Relaxed structures: InAs0.375P0.625/In0.8125Al0.1875P on InP(110)

Each layer is strained to the substrate's lattice, and an alloy is one quasirandom cell.

A superlattice of the two layers (Al6As12In58P52), relaxed in r2SCAN:
128
Lattice="8.3226 0 0 0 11.77 0 0 0 33.2717" pbc="T T T"
P 6.232 4.341 0.91
In 4.222 5.904 1.035
P 2.083 10.308 1.021
In 4.179 11.76 0.979
In 8.299 11.762 0.994
As 2.079 4.429 1.071
In 8.252 5.908 1.052
P 6.235 10.269 1.063
In 6.243 3.003 3.078
P 4.181 7.367 3.137
In 2.076 8.815 3.096
As 4.178 1.432 3.16
As 8.301 1.423 3.18
In 2.075 2.946 3.201
P 8.299 7.36 3.16
In 6.242 8.862 3.19
As 2.08 4.429 5.337
As 6.24 4.416 5.284
In 4.165 5.981 5.292
In 8.317 5.98 5.31
As 2.08 10.246 5.299
P 6.24 10.253 5.33
In 4.205 11.758 5.342
In 8.276 11.755 5.358
P 4.176 1.433 7.44
P 8.307 1.437 7.446
In 2.082 2.877 7.441
P 4.176 7.36 7.438
P 8.306 7.364 7.445
In 6.239 8.832 7.44
In 6.24 2.927 7.454
In 2.082 8.787 7.469
As 2.081 4.422 9.549
P 6.241 4.42 9.523
In 4.207 5.928 9.548
In 8.276 5.927 9.548
P 2.081 10.264 9.534
P 6.241 10.263 9.544
In 4.164 11.72 9.513
In 8.32 11.718 9.513
In 6.24 2.999 11.626
In 2.082 8.811 11.625
As 4.18 1.42 11.679
As 8.305 1.425 11.671
In 2.083 2.947 11.693
P 4.178 7.368 11.663
P 8.306 7.372 11.656
In 6.24 8.86 11.677
As 2.082 4.427 13.833
As 6.242 4.418 13.823
In 4.165 5.982 13.813
In 8.32 5.979 13.796
As 2.082 10.252 13.818
P 6.241 10.252 13.822
In 4.206 11.762 13.874
In 8.278 11.759 13.855
P 8.317 1.44 15.945
P 8.314 7.347 15.94
In 6.245 8.826 15.933
P 4.169 1.447 15.969
In 2.08 2.904 15.96
In 6.246 2.921 15.983
P 4.172 7.354 15.963
In 2.079 8.791 15.985
P 2.087 4.399 18.015
In -0.001 5.871 18.02
In 4.165 5.869 18.039
P 2.087 10.273 18.05
P 6.24 10.28 18.017
In 0.002 11.75 18.034
P 6.239 4.397 18.062
In 4.163 11.747 18.052
P 0.004 1.515 20.069
In 2.123 2.938 20.098
P 0.001 7.379 20.087
In 2.125 8.818 20.145
In 6.206 8.811 20.098
P 4.162 1.392 20.183
In 6.206 2.932 20.151
P 4.17 7.255 20.2
Al 4.182 0.032 22.135
In 8.306 0.026 22.121
P 2.186 4.513 22.102
In 8.304 5.847 22.12
Al 4.177 5.852 22.139
P 2.189 10.443 22.136
P 6.137 10.406 22.097
P 6.136 4.428 22.238
P 4.268 1.49 24.047
P 4.162 7.281 24.046
P 8.216 1.603 24.125
In 2.113 2.931 24.1
Al 6.208 2.943 24.124
P 0 7.394 24.128
In 2.117 8.825 24.111
In 6.207 8.821 24.096
P 6.229 4.314 26.086
In 4.178 0.013 26.154
In 8.304 0.023 26.151
P 2.086 4.402 26.169
In 4.178 5.847 26.164
In 8.3 5.853 26.162
P 2.087 10.314 26.172
P 6.234 10.283 26.174
P 0.003 1.514 28.216
In 2.119 2.937 28.24
In 6.208 2.934 28.245
P 8.317 7.366 28.23
In 6.209 8.812 28.25
P 4.162 1.399 28.3
P 4.173 7.252 28.313
In 2.118 8.823 28.253
Al 4.183 0.029 30.246
P 2.185 4.513 30.241
P 6.135 10.409 30.242
In 8.305 0.023 30.261
P 6.136 4.427 30.34
In 8.305 5.847 30.274
Al 4.177 5.852 30.258
P 2.188 10.437 30.257
P 4.275 1.481 32.156
In 2.118 2.908 32.221
Al 6.207 2.946 32.231
P 4.166 7.287 32.159
In 2.12 8.822 32.234
In 6.201 8.828 32.24
P 8.212 1.601 32.265
P 8.316 7.413 32.27
